Relaxed structures: Cs2PdCuCl6

One point defect at a time was put into Cs2PdCuCl6: Cl vacancy (next to 1 Cu and 1 Pd); Cs interstitial. The perfect cell has 30 atoms. Its lattice was held, and the atoms relaxed.

A neutral Cl vacancy (next to 1 Cu and 1 Pd) in Cs2PdCuCl6 (I4/mmm), 30-atom cell, relaxed in r2SCAN:
{"group": "Fmm2", "cell": {"a": 10.099, "b": 30.222, "c": 10.099}, "sites": [["Cl", "4a", 0, 0, 0.7513], ["Cl", "8c", 0, 0.0711, 0.0115], ["Cl", "8c", 0, 0.0883, 0.4929], ["Cl", "8c", 0, 0.1658, 0.7662], ["Cl", "8c", 0, 0.166, 0.2361], ["Cl", "8c", 0, 0.2374, 0.4997], ["Cl", "8d", 0.2301, 0, 0.4989], ["Cl", "16e", 0.2353, 0.1658, 0.0008], ["Cs", "8b", 0.25, 0.25, 0.25], ["Cs", "16e", 0.2445, 0.0852, 0.7505], ["Cu", "4a", 0, 0, 0.979], ["Cu", "8c", 0, 0.1639, 0.4913], ["Pd", "4a", 0, 0, 0.5094], ["Pd", "8c", 0, 0.1661, 0.001]]}

A neutral Cl vacancy (next to 1 Cu and 1 Pd) in Cs2PdCuCl6 (I4/mmm), 30-atom cell, relaxed in PBEsol:
{"group": "Fmm2", "cell": {"a": 9.91, "b": 29.329, "c": 9.91}, "sites": [["Cl", "4a", 0, 0, 0.7532], ["Cl", "8c", 0, 0.0742, 0.0111], ["Cl", "8c", 0, 0.0853, 0.4917], ["Cl", "8c", 0, 0.166, 0.7606], ["Cl", "8c", 0, 0.1662, 0.2409], ["Cl", "8c", 0, 0.2419, 0.5002], ["Cl", "8d", 0.2346, 0, 0.4969], ["Cl", "16e", 0.2413, 0.166, 0.0007], ["Cs", "8b", 0.25, 0.25, 0.2504], ["Cs", "16e", 0.2446, 0.0848, 0.7499], ["Cu", "4a", 0, 0, 0.9811], ["Cu", "8c", 0, 0.165, 0.4958], ["Pd", "4a", 0, 0, 0.5052], ["Pd", "8c", 0, 0.1663, 0.0014]]}

A neutral Cs interstitial in Cs2PdCuCl6 (I4/mmm), 30-atom cell, relaxed in r2SCAN:
{"group": "C2/m", "cell": {"a": 10.099, "b": 10.099, "c": 15.932, "beta": 108.48}, "sites": [["Cl", "4g", 0, 0.2377, 0], ["Cl", "4i", 0.07, 0.5, 0.1413], ["Cl", "4i", 0.0727, 0, 0.1653], ["Cl", "4i", 0.101, 0.5, 0.7036], ["Cl", "4i", 0.1248, 0, 0.6798], ["Cl", "4i", 0.1986, 0, 0.45], ["Cl", "4i", 0.2402, 0, 0.0043], ["Cl", "8j", 0.1511, 0.269, 0.3312], ["Cs", "2d", 0, 0.5, 0.5], ["Cs", "4h", 0, 0.185, 0.5], ["Cs", "8j", 0.1762, 0.2431, 0.8419], ["Cu", "2b", 0, 0.5, 0], ["Cu", "4i", 0.154, 0, 0.3078], ["Pd", "2a", 0, 0, 0], ["Pd", "4i", 0.1433, 0.5, 0.3185]]}

A neutral Cs interstitial in Cs2PdCuCl6 (I4/mmm), 30-atom cell, relaxed in PBEsol:
{"group": "C2/m", "cell": {"a": 9.91, "b": 9.91, "c": 15.479, "beta": 108.67}, "sites": [["Cl", "4g", 0, 0.2413, 0], ["Cl", "4i", 0.0732, 0, 0.1662], ["Cl", "4i", 0.0733, 0.5, 0.1454], ["Cl", "4i", 0.1011, 0.5, 0.7044], ["Cl", "4i", 0.1179, 0, 0.6797], ["Cl", "4i", 0.2017, 0, 0.4588], ["Cl", "4i", 0.2435, 0, 0.0047], ["Cl", "8j", 0.1552, 0.2652, 0.3326], ["Cs", "2d", 0, 0.5, 0.5], ["Cs", "4h", 0, 0.1876, 0.5], ["Cs", "8j", 0.1751, 0.2429, 0.8418], ["Cu", "2b", 0, 0.5, 0], ["Cu", "4i", 0.1535, 0, 0.3128], ["Pd", "2a", 0, 0, 0], ["Pd", "4i", 0.1474, 0.5, 0.3207]]}
